Relaxed point defects in Y2C3N6 (C2/m)

Each is one defect in a periodic cell, named by the atoms that it adds and removes. Nearby atoms may have rearranged, and its site needn't be the most stable one. Unless it was free, the lattice is the bulk crystal's, which may come from another functional.

One interstitial H atom (C18HN36Y12, charge +1), loosely relaxed in r2SCAN:
67
Lattice="6.6266 -5.6684 5.1676 6.6266 5.6684 5.1676 -1.0457 0 10.3867" pbc="T T T"
Y 1.691 0.017 3.021
N 4.106 0.023 3.481
C 4.276 0.031 4.714
C 6.637 -1.878 5.177
C 6.613 2.04 5.196
C 1.91 -1.88 5.687
C 1.893 1.906 5.686
N 4.433 -3.834 5.916
N 4.396 0.037 5.919
N 4.221 3.806 5.899
N 6.691 -1.879 6.401
N -0.484 -0.016 6.41
N 6.667 2.178 6.421
H 6.659 4.15 6.437
N 6.666 5.209 6.362
N 2.059 -1.883 6.919
N 2.028 1.897 6.921
Y 4.51 -1.891 7.415
Y 4.466 1.909 7.437
Y 8.243 -1.872 8.13
Y 1.155 0.019 8.12
Y 8.259 1.903 8.152
N 10.705 -1.855 8.616
N 3.57 0.007 8.659
N 10.724 1.891 8.651
N 6.058 -1.888 9.139
N 6.056 1.909 9.156
N 8.433 -3.756 9.646
N 8.436 3.794 9.647
N 8.396 0.021 9.653
C 10.791 -1.861 9.857
C 3.713 0.014 9.896
C 10.906 1.864 9.879
C 6.107 -5.661 10.35
C 6.103 -1.888 10.364
C 6.095 1.921 10.382
C 1.405 -1.857 10.886
C 8.484 0.029 10.859
C 1.324 1.863 10.866
N 3.79 -3.754 11.095
N 3.812 0.021 11.102
N 3.743 3.782 11.102
N 6.15 -1.889 11.588
N 6.133 1.938 11.608
N 1.553 -1.866 12.12
N 8.618 0.036 12.097
N 1.441 1.854 12.105
Y 3.972 -1.877 12.617
Y 11.008 0.004 12.633
Y 3.943 1.916 12.612
Y 7.714 -1.875 13.323
Y 7.71 1.916 13.334
N 10.155 -1.882 13.827
N 10.158 1.916 13.823
N 5.536 -1.881 14.34
N 12.701 0.03 14.287
N 5.512 1.933 14.368
N 7.871 -3.797 14.825
N 7.858 0.025 14.829
N 7.881 3.828 14.85
C 10.286 -1.886 15.062
C 10.311 1.916 15.056
C 5.562 5.49 15.508
C 7.946 0.037 16.036
N 8.087 0.045 17.273
Y 10.529 0.02 17.717
N 12.134 0.098 19.521

One interstitial H atom (C18HN36Y12, charge -1), loosely relaxed in r2SCAN:
67
Lattice="6.6266 -5.6684 5.1676 6.6266 5.6684 5.1676 -1.0457 0 10.3867" pbc="T T T"
N 0.055 0.055 1.259
Y 1.637 0.022 2.943
N 4.076 0.002 3.438
C 4.21 -0.009 4.671
C 6.639 -5.511 5.204
C 6.639 1.733 5.205
C 1.845 -1.889 5.66
C 1.88 1.896 5.679
N 4.3 -3.769 5.88
N 4.304 -0.013 5.881
N 4.359 3.778 5.917
N 6.666 -1.891 6.384
N 6.682 1.832 6.428
N 1.99 -1.89 6.894
N 2.027 1.888 6.911
Y 4.459 -1.893 7.399
Y 4.479 1.87 7.4
Y 8.25 -1.887 8.111
Y 1.04 -0.027 8.148
Y 8.266 1.87 8.112
N 3.525 -0.02 8.64
N 10.701 1.888 8.605
N 10.649 -1.889 8.658
N 6.042 -1.887 9.128
N 6.056 1.848 9.095
N 8.401 -3.769 9.639
N 8.404 -0.007 9.64
N 8.379 3.78 9.62
C 10.835 1.897 9.837
C 10.843 -1.89 9.881
C 3.675 -0.008 9.878
C 6.12 -5.549 10.316
C 6.12 1.768 10.318
C 6.097 -1.889 10.353
C 8.508 -0.006 10.847
C 1.327 -1.889 10.874
C 1.399 1.909 10.869
N 3.756 3.778 11.027
N 3.785 -3.787 11.083
N 3.784 0.006 11.083
N 6.199 -5.47 11.53
N 6.198 1.684 11.531
N 6.156 -1.892 11.577
N 1.491 -1.89 12.104
N 8.654 -0.001 12.08
N 1.529 1.914 12.105
Y 3.956 -1.894 12.589
Y 11.105 0.018 12.565
Y 4.071 2.008 12.611
H 5.474 3.78 12.93
Y 7.735 -1.888 13.317
Y 7.668 1.916 13.316
N 10.202 -1.89 13.755
N 10.149 1.909 13.808
N 5.539 -1.887 14.32
N 12.681 0.043 14.26
N 5.543 -5.409 14.378
N 5.542 1.635 14.379
N 7.939 -3.766 14.828
N 7.938 -0.013 14.827
N 7.83 3.779 14.837
C 10.314 -1.89 14.991
C 10.301 1.896 15.046
C 5.58 -1.889 15.545
C 8.026 -0.019 16.036
N 8.157 -0.025 17.272
Y 10.7 -0.117 17.779
